Relaxed surfaces of Sr3Rb2Si4Te4O24 (R-3)

Miller indices refer to the conventional cell with roughly a = 5.0 Å, c = 68.2 Å. A slab's termination, or an adsorbate's site, needn't be the most stable one. Unless it was free, the lattice is the bulk crystal's, which may come from another functional.

A (01-12) slab (72 O, 6 Rb, 12 Si, 9 Sr and 12 Te atoms), relaxed in r2SCAN+rVV10 with the first 39 atoms held:
111
Lattice="4.9792 0 0 0 22.8762 0 0 0 28.4725" pbc="T T F"
O 3.071 18.089 11.967
O 1.908 20.152 12.228
Sr 0 21.792 12.354
O 3.071 0.556 12.48
O 1.908 2.62 12.742
Te 2.49 13.62 12.768
O 0.915 12.53 12.94
Sr 0 4.239 13.028
O 4.101 14.621 13.145
O 3.08 5.866 13.317
Si 2.49 18.95 13.443
O 1.024 17.897 13.486
O 1.969 7.949 13.579
Rb 0 9.631 13.711
O 3.955 19.96 13.747
O 3.543 12.417 13.835
Te 2.49 1.397 14.117
O 0.884 0.334 14.24
Si 0 13.436 14.193
O 1.469 14.492 14.159
O 4.095 2.397 14.502
O 3.374 17.77 14.484
O 1.606 19.833 14.746
O 1.021 5.675 14.827
Si 2.49 6.73 14.793
Te 0 18.77 14.869
O 3.514 0.207 15.239
O 3.926 7.75 15.152
Rb 2.49 10.536 15.275
O 0.521 12.218 15.407
Si 0 1.217 15.543
O 1.465 2.27 15.5
O 4.389 14.301 15.669
O 3.368 5.546 15.841
O 1.574 7.637 16.046
Sr 2.49 15.928 15.958
Te 0 6.546 16.218
O 0.581 17.547 16.245
O 4.398 19.61 16.506
O 4.589 20.463 7.921
Sr 2.714 22.213 8.263
O 0.569 0.812 8.352
Te 0.06 14.014 8.435
O 4.469 3.356 8.648
Rb 2.345 9.872 8.606
O 3.435 12.817 8.669
O 0.492 6.845 8.919
O 1.71 15.002 8.896
Sr 2.53 4.677 9.031
O 4.683 8.16 9.059
O 3.533 18.537 9.24
Si 4.901 19.712 9.308
O 1.088 12.763 9.449
O 1.454 20.622 9.607
Te 0.009 1.92 9.749
O 4.045 14.834 9.849
Si 2.541 13.805 9.853
O 3.338 0.876 9.964
O 0.832 18.4 10.098
O 1.636 2.919 10.233
Si 0.058 7.29 10.54
O 3.568 6.224 10.572
Te 2.464 19.308 10.587
O 4.018 20.495 10.562
O 1.504 8.338 10.864
Rb 4.924 10.987 10.885
O 0.996 0.798 11.048
Si 2.491 1.752 11.248
O 2.992 12.687 11.155
O 3.971 2.762 11.251
O 1.931 14.799 11.367
O 0.955 6.083 11.475
Sr 0.006 16.394 11.518
O 4.122 8.205 11.726
Te 2.534 7.124 11.946
Sr 2.507 21.196 16.459
O 0.639 0.003 16.817
Te 4.93 13.064 17.049
O 4.331 2.033 17.074
Sr 2.467 3.873 17.234
O 3.315 12.052 17.263
O 1.525 14.132 17.447
O 0.538 5.265 17.537
O 3.559 17.295 17.72
Si 0.02 18.426 17.699
O 4.439 7.349 17.863
O 1.498 19.435 18.059
O 0.968 11.914 18.197
Te 0.004 0.85 18.389
Rb 2.634 9.253 18.36
O 3.894 14.069 18.375
O 3.399 22.57 18.375
O 1.599 1.931 18.647
Si 2.424 12.985 18.582
O 0.886 17.247 18.724
Te 2.558 18.161 19.048
O 4.101 19.278 18.997
O 3.468 5.082 19.086
Si 4.962 6.152 19.1
Si 2.494 0.713 19.321
O 1.457 7.144 19.448
O 1.146 22.693 19.666
O 2.995 11.949 19.796
O 3.839 1.489 19.887
O 1.805 13.835 19.944
O 0.828 4.889 19.984
Sr 4.951 15.369 19.96
O 4.096 7.04 20.344
Te 2.459 5.907 20.492
O 2.86 17.245 20.588
Rb 0.448 11.226 20.745

A (01-12) slab (72 O, 6 Rb, 12 Si, 9 Sr and 12 Te atoms), relaxed in r2SCAN+rVV10 with the first 39 atoms held:
111
Lattice="4.9792 0 0 0 22.8762 0 0 0 28.751" pbc="T T F"
O 4.095 2.397 12.245
O 3.374 17.77 12.228
Si 2.49 6.73 12.536
O 1.606 19.833 12.49
O 1.021 5.675 12.57
Te 0 18.77 12.612
O 3.926 7.75 12.895
O 3.514 0.207 12.983
Rb 2.49 10.536 13.018
O 1.465 2.27 13.244
O 0.521 12.218 13.151
Si 0 1.217 13.287
O 4.389 14.301 13.412
O 3.368 5.546 13.585
Sr 2.49 15.928 13.701
O 1.574 7.637 13.79
Te 0 6.546 13.962
O 0.581 17.547 13.988
O 4.398 19.61 14.249
Sr 2.49 21.251 14.375
O 0.582 0.015 14.502
O 4.398 2.078 14.763
Te 0 13.078 14.789
Sr 2.49 3.697 15.05
O 3.405 11.988 14.961
O 1.611 14.079 15.166
O 0.59 5.324 15.339
O 3.514 17.355 15.507
Si 0 18.408 15.464
O 4.459 7.407 15.6
Rb 2.49 9.089 15.733
O 1.465 19.418 15.768
O 1.054 11.875 15.856
Te 0 0.855 16.139
Si 2.49 12.895 16.215
O 3.959 13.95 16.181
O 3.373 22.668 16.261
O 1.606 1.855 16.523
O 0.884 17.228 16.506
O 1.642 18.684 7.284
Rb 0.507 12.619 7.831
O 4.07 20.563 8.056
O 3.601 6.213 8.243
O 1.301 7.969 8.321
O 1.487 0.882 8.361
Te 2.717 19.459 8.48
Si 4.937 7.078 8.709
O 3.756 2.632 8.752
O 3.071 12.481 9.008
Si 2.56 1.706 9.149
O 1.946 14.929 9.189
O 0.88 5.909 9.44
O 4.008 8.188 9.508
Te 2.458 7.032 9.684
Sr 0.137 16.303 9.671
O 3.217 18.146 9.724
Sr 0.249 22.229 9.691
O 1.841 20.184 9.976
O 3.118 0.493 10.324
Te 2.507 13.582 10.402
O 1.855 2.573 10.533
Sr 4.739 3.955 10.509
O 0.841 12.597 10.605
Rb 4.915 10.186 10.925
O 4.098 14.641 10.885
O 3.145 5.886 11.012
O 1.852 7.943 11.205
O 1.063 17.928 11.213
Si 2.511 18.977 11.262
O 3.957 19.976 11.493
O 3.499 12.507 11.689
Te 2.484 1.378 11.909
Si 0.001 13.466 11.921
O 1.471 14.495 11.883
O 0.877 0.321 11.981
Si 4.979 6.159 16.83
Te 2.495 18.246 16.842
O 4.102 19.303 16.77
O 3.508 5.129 16.868
O 1.481 7.118 17.062
O 1.022 22.526 17.258
Si 2.468 0.648 17.489
O 3.916 1.696 17.538
O 3.128 11.682 17.546
O 1.835 13.739 17.739
Rb 0.064 9.439 17.826
O 0.881 4.984 17.866
O 4.138 7.027 18.146
Sr 0.24 15.67 18.242
O 3.124 17.052 18.218
Te 2.473 6.043 18.349
O 1.862 19.132 18.427
O 3.138 22.318 18.775
O 1.763 1.479 19.027
Sr 4.842 3.322 19.08
Te 2.521 12.593 19.067
Sr 4.731 20.273 19.06
O 0.971 11.437 19.243
O 4.1 13.716 19.311
O 3.033 4.696 19.562
Si 2.419 17.919 19.602
O 1.908 7.143 19.743
Si 0.042 12.547 20.042
O 1.223 16.993 19.999
Te 2.263 0.165 20.271
O 3.678 11.655 20.43
O 3.492 18.743 20.39
O 1.378 13.412 20.508
O 0.909 21.938 20.695
Rb 4.472 7.006 20.92
O 3.337 0.941 21.467

A (01-12) slab (120 O, 10 Rb, 20 Si, 15 Sr and 20 Te atoms), relaxed in r2SCAN+rVV10 with the first 39 atoms held:
185
Lattice="4.9792 0 0 0 22.8762 0 0 0 37.3069" pbc="T T F"
O 1.606 1.855 16.523
O 0.884 17.228 16.506
O 3.51 5.133 16.848
Si 0 6.188 16.814
O 4.095 19.291 16.768
Te 2.49 18.228 16.89
O 1.436 7.208 17.173
Rb 0 9.994 17.296
O 1.024 22.541 17.261
O 3.01 11.676 17.429
O 3.955 1.728 17.522
Si 2.49 0.675 17.565
O 1.899 13.759 17.69
O 0.878 5.004 17.863
Sr 0 15.386 17.979
O 4.064 7.095 18.068
Te 2.49 6.005 18.24
O 3.071 17.005 18.266
O 1.908 19.068 18.527
Sr 0 20.709 18.653
O 3.071 22.349 18.78
O 1.908 1.536 19.041
Te 2.49 12.537 19.067
O 0.915 11.446 19.239
Sr 0 3.155 19.328
O 4.101 13.537 19.444
O 3.08 4.782 19.617
Si 2.49 17.866 19.742
O 1.024 16.813 19.785
O 1.969 6.865 19.878
Rb 0 8.547 20.011
O 3.955 18.876 20.046
O 3.543 11.333 20.134
Te 2.49 0.313 20.417
Si 0 12.353 20.493
O 1.469 13.408 20.459
O 0.884 22.126 20.539
O 4.095 1.313 20.801
O 3.374 16.686 20.784
O 1.495 18.503 7.528
Rb 0.597 13.007 7.713
O 3.987 20.491 7.963
O 3.497 6.094 8.209
O 1.194 7.834 8.283
O 1.464 0.73 8.462
Te 2.679 19.399 8.534
Si 4.839 6.938 8.691
O 3.738 2.449 8.865
O 3.173 12.53 8.956
O 2.039 14.973 9.122
Si 2.514 1.561 9.272
O 0.785 5.766 9.407
O 3.923 8.039 9.516
Te 2.357 6.9 9.66
Sr 0.316 16.447 9.718
O 3.293 18.162 9.795
Sr 0.161 22.133 9.792
O 1.904 20.209 10.036
Rb 4.722 10.448 10.155
Te 2.611 13.653 10.353
O 3.041 0.366 10.477
O 1.8 2.464 10.617
Sr 4.68 3.833 10.58
O 0.959 12.657 10.568
O 4.205 14.702 10.819
O 3.041 5.768 10.996
O 1.732 7.847 11.14
O 1.16 18.017 11.297
Si 2.603 19.048 11.347
O 4.051 20.053 11.504
O 3.598 12.579 11.647
O 1.56 14.578 11.809
Si 0.101 13.534 11.886
Te 2.396 1.284 12.036
O 0.769 0.267 12.063
O 3.992 2.314 12.342
O 3.478 17.857 12.293
O 0.943 5.616 12.516
Si 2.397 6.66 12.519
O 1.709 19.929 12.577
O 3.829 7.691 12.75
Rb 2.44 10.43 12.663
Te 0.087 18.885 12.676
O 0.633 12.301 13.094
O 3.424 0.161 13.182
O 1.376 2.209 13.349
Si 4.893 1.165 13.38
O 4.509 14.402 13.409
O 3.288 5.513 13.555
O 1.504 7.617 13.691
Sr 2.503 15.857 13.685
Te 4.901 6.538 13.899
O 0.651 17.627 14.004
O 4.437 19.683 14.289
Sr 2.473 21.249 14.547
O 0.547 22.861 14.562
Te 0.028 13.077 14.737
O 4.343 2.058 14.825
O 3.419 11.988 14.89
Sr 2.45 3.723 15.082
O 1.633 14.085 15.179
O 0.551 5.334 15.301
O 3.517 17.383 15.483
Si 0.007 18.415 15.488
O 4.423 7.411 15.552
Rb 2.457 9.165 15.583
O 1.07 11.874 15.828
O 1.454 19.434 15.82
Te 4.975 0.858 16.174
Si 2.509 12.887 16.185
O 3.982 13.929 16.162
O 3.382 22.657 16.309
O 1.598 18.761 20.997
O 0.998 4.612 21.145
Si 2.47 5.654 21.122
Te 0.004 17.683 21.132
O 3.909 6.667 21.479
O 3.525 21.983 21.487
Rb 2.522 9.376 21.724
Si 4.973 0.126 21.819
O 1.462 1.158 21.824
O 0.557 11.13 21.755
O 4.428 13.207 22.006
O 3.346 4.456 22.128
Sr 2.529 14.818 22.225
O 1.561 6.554 22.417
O 0.636 16.483 22.482
Te 4.951 5.464 22.57
O 4.432 18.557 22.745
Sr 2.506 20.168 22.76
O 0.542 21.735 23.018
O 4.329 0.914 23.303
Te 0.078 12.003 23.408
Sr 2.476 2.684 23.622
O 3.475 10.924 23.616
O 1.692 13.028 23.752
O 0.471 4.139 23.898
Si 0.086 17.376 23.927
O 3.603 16.332 23.958
O 1.556 18.38 24.125
O 4.347 6.24 24.213
Rb 2.539 8.111 24.644
O 1.15 10.85 24.557
Te 4.893 22.533 24.631
O 3.27 21.488 24.73
Si 2.582 11.881 24.788
O 4.036 12.926 24.791
O 1.501 0.684 25.014
O 0.987 16.227 24.965
O 4.211 18.274 25.244
Te 2.584 17.257 25.271
Si 4.878 5.007 25.421
O 3.419 3.963 25.498
O 1.382 5.962 25.659
O 0.928 21.364 25.803
O 3.819 0.524 26.01
Si 2.377 22.37 25.96
O 3.247 10.695 26.167
O 1.939 12.773 26.311
O 0.774 3.84 26.488
O 4.02 5.885 26.739
Sr 0.299 14.708 26.727
O 3.18 16.077 26.69
O 1.938 18.175 26.83
Te 2.368 4.888 26.954
Rb 0.257 8.094 27.152
O 3.075 21.208 27.271
O 1.686 0.379 27.512
Sr 4.818 19.284 27.515
Sr 4.663 2.094 27.589
Te 2.622 11.641 27.647
O 1.056 10.502 27.791
O 4.194 12.775 27.9
Si 2.465 16.98 28.035
O 2.94 3.568 28.185
O 1.806 6.011 28.351
O 1.242 16.092 28.442
Si 0.141 11.603 28.616
O 3.515 17.811 28.845
Te 2.3 22.018 28.773
O 3.785 10.707 29.024
O 1.483 12.447 29.098
O 0.993 20.927 29.344
Rb 4.382 5.534 29.594
O 3.484 0.038 29.779
